Relaxed crystal structures

Cd2GeON2 (Cc), relaxed in r2SCAN:
{"group": "Cc", "cell": {"a": 10.392, "b": 6.048, "c": 5.412, "beta": 90.06}, "sites": [["Ge", "4a", 0, 0.1507, 0.5], ["Cd", "4a", 0.1511, 0.3384, 0.9976], ["Cd", "4a", 0.8301, 0.3264, 0.9919], ["N", "4a", -0.0093, 0.1214, 0.8426], ["N", "4a", 0.1414, 0.3054, 0.4081], ["O", "4a", 0.8557, 0.3071, 0.4161]]}
